Relaxed structures: amorphous Sb30Te47Se23

A learned potential made each cell by melting and quenching, and DFT then relaxed it at 0 K.

A cell of the glass, with its volume free (30 Sb, 23 Se and 47 Te atoms), relaxed in r2SCAN+rVV10:
100
Lattice="14.9294 0 0 0 14.9294 0 0 0 14.9294" pbc="T T T"
Sb 1.958 9.132 0.232
Te 4.417 10.536 0.221
Te 9.972 12.426 0.332
Te 10.498 6.033 0.488
Te 13.859 7.802 0.619
Sb 12.248 2.088 0.671
Te 9.55 0.483 0.914
Sb 7.823 5.291 1.14
Te 0.935 11.966 1.349
Sb 0.669 5.603 1.393
Te 12.943 12.094 1.372
Se 2.628 3.248 1.931
Te 4.545 4.971 1.856
Se 8.177 9.487 1.937
Se 6.338 12.725 2.087
Se 13.689 1.083 2.6
Te 8.87 2.511 2.736
Sb 10.768 7.853 2.699
Sb 8.616 11.801 2.996
Sb 6.076 0.312 3.07
Se 11.106 3.683 3.108
Te 2.672 8.198 3.061
Te 4.469 10.532 3.151
Se 3.568 14.79 3.37
Sb 14.899 9.416 3.664
Te 13.184 6.574 3.79
Te 12.154 11.009 3.851
Sb 6.851 8.266 4.01
Te 5.686 3.466 4.228
Te 9.007 6.435 4.395
Te 1.318 11.939 4.458
Sb 3.148 2.173 4.562
Sb 12.853 2.314 4.745
Sb 13.891 13.444 4.897
Te 10.985 0.14 5.268
Se 0.438 0.784 5.374
Se 1.835 5.171 5.436
Se 7.862 10.145 5.48
Te 6.799 14.356 5.753
Sb 8.86 1.94 6.104
Sb 2.98 7.536 6.242
Se 0.221 8.911 6.23
Te 4.026 10.524 6.261
Se 10.472 4.051 6.636
Te 5.744 6.675 6.641
Sb 13.247 7.147 6.57
Te 4.752 1.015 7.024
Te 11.673 9.46 7.005
Te 0.719 4.522 7.649
Sb 6.221 9.397 7.572
Se 9.843 12.229 7.597
Te 13.806 12.795 7.675
Te 3.119 13.699 7.801
Sb 0.679 0.329 8.107
Te 9.672 8.021 8.253
Sb 11.382 14.415 8.254
Se 12.9 1.952 8.652
Te 2.577 2.697 8.716
Te 8.653 1.192 8.85
Te 6.435 12.477 8.913
Te 2.338 6.971 9.076
Sb 10.534 3.485 9.171
Sb 5.869 4.203 9.58
Se 8.301 5.228 9.635
Sb 14.759 9.182 9.566
Te 12.414 5.984 9.824
Te 1.998 11.17 9.811
Te 3.894 9.12 10.074
Sb 8.98 12.216 10.068
Se 12.896 10.723 10.656
Sb 10.095 9.407 10.771
Te 14.552 4.512 11.032
Te 0.455 14.165 10.997
Sb 13.475 1.687 11.246
Sb 3.015 0.436 11.348
Se 5.962 2.189 11.29
Se 7.507 8.778 11.307
Te 11.609 13.943 11.325
Te 5.083 12.488 11.379
Se 5.24 5.873 11.493
Se 0.291 7.97 11.788
Te 9.645 0.795 12.244
Te 11.236 6.958 12.178
Sb 7.783 6.185 12.299
Te 11.046 3.123 12.366
Te 2.029 2.897 12.491
Te 7.333 12.714 12.963
Sb 13.554 9.534 13.056
Te 0.755 11.49 13.423
Sb 5.162 3.404 13.492
Sb 7.363 9.781 13.814
Se 7.787 3.675 13.999
Te 10.261 9.882 14.01
Se 13.682 0.358 14.114
Te 3.18 14.355 14.088
Te 2.748 6.234 14.495
Te 5.572 0.742 14.596
Se 6.547 7.18 14.648
Se 14.233 3.953 14.765
Sb 0.943 1.744 14.875

A cell of the glass, with its volume free (30 Sb, 23 Se and 47 Te atoms), relaxed in r2SCAN+rVV10:
100
Lattice="14.9667 0 0 0 14.9667 0 0 0 14.9667" pbc="T T T"
Te 14.357 5.932 0.057
Sb 12.988 10.797 0.389
Sb 1.94 4.407 0.815
Se 0.344 9.52 1.15
Te 2.545 13.032 1.327
Se 11.076 14 1.264
Sb 7.909 3.036 1.377
Te 10.491 4.29 1.418
Sb 4.976 11.502 1.511
Te 5.796 7.51 1.65
Te 4.539 2.716 1.72
Te 11.272 8.367 2.041
Sb 8.644 13.475 1.982
Te 14.363 3.045 2.273
Sb 14.079 7.521 2.557
Te 14.46 0.27 2.846
Te 13.53 12.28 2.975
Sb 11.554 1.082 3.068
Te 4.261 9.359 3.261
Te 1.833 6.327 3.426
Sb 0.99 10.985 3.434
Te 7.885 6.927 3.454
Te 8.474 0.784 3.63
Te 7.795 10.22 3.601
Se 9.83 11.77 3.587
Se 5.607 13.306 3.75
Te 7.523 4.233 4.01
Sb 3.566 14.932 4.118
Sb 4.449 5.091 4.163
Te 14.027 4.589 4.578
Se 14.651 9.198 5.037
Te 11.377 3.609 5.144
Te 10.949 7.804 5.055
Se 1.982 13.216 5.39
Te 11.679 14.313 5.399
Te 2.775 3.276 5.561
Sb 2.094 8.131 5.663
Sb 4.874 11.583 5.809
Se 7.251 10.469 6.065
Se 4.905 6.788 6.164
Sb 8.922 13.879 6.251
Te 4.471 1.172 6.517
Se 14.866 1.17 6.66
Te 10.787 10.398 6.736
Te 12.369 6.682 7.193
Sb 11.455 1.623 7.319
Se 8.869 1.237 7.479
Sb 9.31 5.652 7.729
Te 1.094 6.462 7.662
Te 14.161 12.595 7.665
Te 5.772 13.453 7.78
Sb 1.541 14.348 7.796
Se 3.977 9.821 7.953
Sb 3.645 5.26 8.066
Te 0.146 10.04 8.174
Se 10.341 12.72 8.251
Te 14.441 3.085 8.359
Se 7.015 4.657 8.658
Sb 11.55 8.792 8.958
Sb 6.051 8.542 9.145
Se 9.227 7.628 9.415
Te 3.558 11.881 9.526
Te 2.385 2.589 9.632
Te 10.675 3.897 9.561
Sb 8.025 11.653 9.814
Te 4.932 1.378 10.149
Te 11.81 0.115 10.447
Te 4.265 6.837 10.486
Sb 8.024 3.336 10.629
Te 13.222 5.462 10.668
Te 1.178 10.561 10.727
Se 0.599 14.681 10.797
Sb 13.725 12.773 10.856
Sb 14.04 1.867 11.024
Se 0.767 6.246 11.23
Se 7.64 13.836 11.236
Se 6.424 9.959 11.274
Te 10.483 11.052 11.264
Sb 2.844 4.441 12.12
Te 3.554 13.684 12.177
Te 8.359 5.634 12.439
Te 5.422 2.774 12.559
Te 11.474 7.165 12.63
Te 13.426 9.141 12.666
Sb 6.121 12.683 13.026
Se 9.23 1.761 13.415
Sb 11.044 14.747 13.379
Sb 1.024 7.683 13.462
Se 1.435 2.835 13.682
Sb 11.026 3.637 13.697
Sb 2.228 11.631 13.78
Te 13.999 13.053 13.838
Te 9.695 11.132 13.906
Te 13.031 1.553 14.169
Se 3.326 6.145 14.258
Se 4.153 10.027 14.268
Sb 4.067 0.979 14.486
Te 6.65 5.078 14.578
Te 9.627 8.435 14.622
Se 6.309 14.601 14.867

A cell of the glass, with its volume free (30 Sb, 23 Se and 47 Te atoms), relaxed in r2SCAN+rVV10:
100
Lattice="15.0499 0 0 0 15.0499 0 0 0 15.0499" pbc="T T T"
Sb 7.746 13.21 0.007
Te 10.222 6.058 0.339
Te 4.24 0.928 0.509
Se 10.332 13.096 0.5
Te 6.685 4.17 1.005
Te 11.945 8.181 1.028
Te 2.385 2.767 1.436
Te 14.233 4.856 1.402
Se 7.572 0.285 1.615
Sb 9.238 10.093 1.687
Se 8.213 7.6 1.827
Sb 3.018 10.507 1.764
Se 6.944 11.391 1.935
Sb 0.306 8.043 1.997
Sb 10.412 0.009 2.192
Se 2.889 7.941 2.178
Te 13.309 14.328 2.184
Te 3.854 14.062 2.469
Te 0.241 10.864 2.646
Sb 11.066 4.433 2.848
Te 4.698 5.006 3.024
Te 0.719 4.578 3.811
Sb 6.453 14.108 3.764
Te 12.6 12.075 3.941
Te 13.4 1.403 4.021
Se 8.724 4.24 3.952
Se 11.781 6.593 3.962
Se 4.101 11.176 4.111
Sb 8.683 6.905 4.385
Sb 3.866 2.602 4.64
Te 10.135 13.42 4.556
Te 5.815 6.949 4.699
Te 14.874 7.12 4.82
Te 8.577 10.047 5.014
Te 6.335 1.513 5.291
Sb 1.93 11.017 5.648
Te 12.671 9.511 5.797
Te 2.063 8.215 6.113
Sb 11.938 0.314 6.249
Se 9.544 1.336 6.21
Te 2.52 14.821 6.446
Se 12.732 2.965 6.641
Sb 6.05 10.46 6.566
Se 6.331 13.014 6.56
Te 3.602 4.53 6.675
Sb 9.867 3.726 7.222
Se 9.966 7.128 7.525
Sb 10.002 9.871 7.557
Te 14.164 10.997 7.617
Se 7.272 4.186 7.823
Te 0.117 15.031 7.852
Sb 14.908 2.857 7.998
Se 9.841 12.89 8.083
Te 3.349 10.835 8.171
Te 13.786 6.476 8.339
Sb 7.448 7.129 8.398
Sb 4.244 13.586 8.461
Sb 3.084 3.127 9.101
Te 7.485 10.021 9.09
Te 5.302 1.404 9.33
Te 8.283 14.498 9.327
Se 12.465 15.038 9.668
Se 10.232 3.251 9.821
Sb 14.134 9.209 9.945
Sb 11.885 12.504 9.872
Sb 11.417 6.722 10.11
Se 1.701 8.323 10.109
Se 11.173 9.318 10.248
Te 4.39 5.35 10.332
Sb 7.756 3.851 10.405
Te 13.783 3.088 10.624
Se 2.518 13.721 10.597
Sb 0.424 5.848 10.727
Te 8.158 6.644 11.062
Sb 0.072 0.612 11.234
Te 14.7 11.82 11.248
Sb 10.189 0.298 11.374
Te 6.48 13.049 11.379
Sb 4.177 0.26 11.775
Sb 2.563 10.247 11.75
Se 2.18 2.089 12.067
Se 13.546 6.948 12.111
Te 4.899 8.623 12.101
Se 10.593 12.881 12.092
Te 7.53 0.458 12.82
Sb 4.138 4.366 12.979
Se 1.928 5.642 13.541
Te 11.573 9.243 13.509
Te 8.59 3.137 13.734
Te 12.326 4.628 13.721
Te 4.593 12.423 13.679
Te 13.957 0.275 13.859
Te 8.803 9.908 13.867
Te 1.145 9.408 14.083
Sb 14.408 11.604 14.077
Te 5.929 6.157 14.258
Sb 0.613 3.465 14.357
Te 1.187 13.763 14.4
Te 5.578 9.961 14.518
Te 11.093 2.206 14.601

A cell of the glass, with its volume free (30 Sb, 23 Se and 47 Te atoms), relaxed in r2SCAN+rVV10:
100
Lattice="15.0459 0 0 0 15.0459 0 0 0 15.0459" pbc="T T T"
Sb 7.657 0.592 0.201
Te 12.252 11.527 0.153
Se 13.453 5.729 0.333
Te 11.14 2.315 0.451
Te 5.462 4.27 0.481
Te 8.384 3.412 0.593
Te 5.925 6.966 1.134
Sb 1.12 12.949 1.13
Sb 13.37 13.825 1.334
Se 9.314 8.91 1.392
Te 13.54 9.282 1.432
Te 5.218 10.354 2.14
Sb 9.141 11.723 2.177
Te 2.19 0.259 2.268
Se 9.91 14.345 2.439
Te 10.659 5.889 2.61
Te 6.233 0.68 2.666
Te 12.477 2.297 2.893
Sb 4.644 3.768 3.211
Sb 8.384 7.362 3.343
Te 0.465 9.862 3.297
Se 6.905 11.75 3.527
Sb 8.52 2.108 3.633
Te 0.264 6.093 3.717
Se 3.938 6.234 3.792
Se 13.329 13.08 3.819
Sb 11.605 10.607 4.161
Te 7.035 4.327 4.571
Sb 0.809 0.035 4.748
Sb 11.124 14.489 4.701
Te 11.289 4.153 4.779
Te 1.045 3.794 5.022
Sb 13.076 6.837 5.257
Te 2.921 9.264 5.391
Se 1.698 12.71 5.358
Te 9.89 8.64 5.597
Te 13.994 9.731 5.695
Se 10.37 12.198 5.799
Sb 5.68 1.027 6.161
Sb 3.378 5.036 6.169
Te 8.558 0.925 6.283
Se 2.528 1.126 6.335
Sb 7.588 10.175 6.384
Se 5.552 13.504 6.406
Te 6.252 7.643 6.597
Se 12.803 2.02 6.677
Te 2.12 7.199 7.329
Sb 3.13 13.56 7.349
Te 13.751 5.963 7.827
Te 3.676 10.506 7.764
Te 10.959 5.437 7.942
Te 13.879 14.316 8.155
Se 4.83 1.847 8.502
Te 12.076 9.921 8.455
Sb 14.909 2.03 8.576
Sb 11.112 2.407 8.657
Te 7.878 4.478 8.759
Te 11.023 14.39 8.854
Te 1.876 4.612 8.954
Te 8.09 10.68 9.095
Te 1.179 11.131 9.064
Te 6.623 6.919 9.258
Te 8.094 14.508 9.525
Sb 9.84 8.544 9.726
Sb 14.035 8.626 10.1
Se 13.101 2.636 10.334
Sb 6.579 1.838 10.423
Se 14.343 13.062 10.389
Te 3.908 4.628 10.857
Sb 11.871 12.16 10.907
Te 1.603 1.382 11.036
Se 4.321 11.374 11.081
Se 12.367 6.862 11.293
Te 9.275 4.991 11.378
Se 2.288 8.06 11.389
Te 5.211 14.693 11.781
Sb 1.9 10.607 11.897
Te 9.838 2.411 12
Se 0.147 4.958 12.033
Se 13.698 10.257 12.189
Te 8.377 13.678 12.228
Te 9.777 9.885 12.259
Te 6.715 5.659 12.403
Te 5.945 9.982 12.454
Sb 14.751 0.25 12.819
Sb 2.194 3.627 12.997
Te 11.093 14.052 12.97
Sb 11.826 8.275 13.405
Sb 3.887 7.617 13.463
Sb 13.02 3.837 13.669
Se 1.548 13.662 13.708
Sb 0.178 6.913 13.83
Se 10.053 6.217 14.057
Sb 7.945 7.767 14.209
Te 4.985 0.769 14.294
Sb 5.279 11.684 14.732
Te 14.984 2.162 14.942
Se 2.285 5.877 14.948
Te 2.766 9.771 14.944
Se 7.952 12.353 14.972

A cell of the glass, with its volume free (30 Sb, 23 Se and 47 Te atoms), relaxed in r2SCAN+rVV10:
100
Lattice="14.9953 0 0 0 14.9953 0 0 0 14.9953" pbc="T T T"
Te 4.732 12.069 0
Te 0.963 10.073 0.434
Te 1.87 5.793 0.646
Te 12.8 7.877 0.647
Te 4.88 0.004 0.796
Te 10.481 2.24 0.908
Sb 14.068 14.747 0.963
Sb 12.592 4.215 1.199
Te 2.133 12.401 1.228
Te 10.394 6.475 1.293
Sb 8.009 11.346 1.251
Se 14.647 2.311 1.365
Te 4.637 5.503 1.468
Se 10.408 10.621 1.962
Te 7.685 14.201 2.013
Te 11.444 14.871 2.119
Sb 3.347 2.719 2.665
Te 7.579 5.438 2.706
Te 1.038 8.486 2.822
Sb 4.265 8.117 2.925
Te 7.609 2.633 2.97
Te 7.085 8.717 3.306
Se 1.848 0.518 3.48
Se 13.147 4.86 3.597
Te 5.662 13.616 3.834
Sb 10.264 8.113 3.879
Sb 14.694 2.673 4.027
Se 1.775 4.324 3.98
Te 12.694 12.519 4.232
Te 1.076 10.639 4.584
Te 5.37 2.71 4.658
Se 12.672 8.547 4.818
Te 3.83 10.841 4.765
Sb 9.887 12.764 4.832
Te 11.502 1.606 4.862
Se 3.963 6.826 5.181
Sb 6.563 6.678 5.693
Te 9.139 10.174 5.849
Te 9.873 6.028 5.855
Sb 2.607 0.335 5.979
Te 6.913 13.353 6.307
Sb 12.747 14.452 6.381
Se 1.009 13.354 6.494
Se 0.691 5.948 6.822
Sb 7.047 1.121 7.045
Se 0.85 1.969 7.053
Sb 2.497 4.065 7.087
Sb 12.028 7.54 7.111
Se 10.428 13.621 7.198
Te 11.823 3.181 7.268
Sb 3.649 9.204 7.277
Se 6.281 8.903 7.356
Te 5.833 4.939 7.888
Te 10.553 9.771 8.142
Se 4.81 1.261 8.302
Te 14.722 9.35 8.333
Te 4.325 11.649 8.713
Te 12.396 1.125 9.076
Sb 1.275 12.766 9.123
Se 8.292 0.416 9.295
Sb 9.189 3.497 9.309
Sb 0.761 6.843 9.294
Te 9.4 6.363 9.476
Se 13.607 12.869 9.464
Sb 6.253 7.303 9.605
Se 2.445 4.125 9.756
Se 13.509 5.469 9.936
Se 3.664 7.853 9.934
Te 7.867 12.409 10.11
Sb 0.049 3.153 10.183
Te 1.958 0.288 10.375
Sb 6.098 0.81 10.702
Sb 13.88 10.631 10.817
Te 10.515 12.622 10.794
Te 6.749 3.645 11.054
Sb 4.215 10.266 11.193
Te 11.084 2.805 11.304
Te 7.204 9.892 11.271
Se 11.778 8.344 11.721
Se 1.295 11.187 11.772
Sb 9.289 7.073 12.226
Te 4.561 13.115 12.346
Se 0.519 7.75 12.435
Sb 13.295 6.368 12.553
Te 6.3 6.415 12.759
Sb 1.653 13.864 12.824
Sb 2.236 5.706 12.876
Te 4.149 2.669 12.983
Te 0.319 3.608 12.98
Te 13.745 0.217 13.229
Te 7.873 0.402 13.187
Te 10.02 4.557 13.393
Sb 10.691 13.622 13.494
Sb 7.076 2.961 13.834
Se 8.722 11.846 13.817
Te 12.844 11.771 13.947
Sb 10.985 9.68 14.367
Se 2.749 1.068 14.467
Te 4.011 9.194 14.587
Te 6.699 8.414 14.702
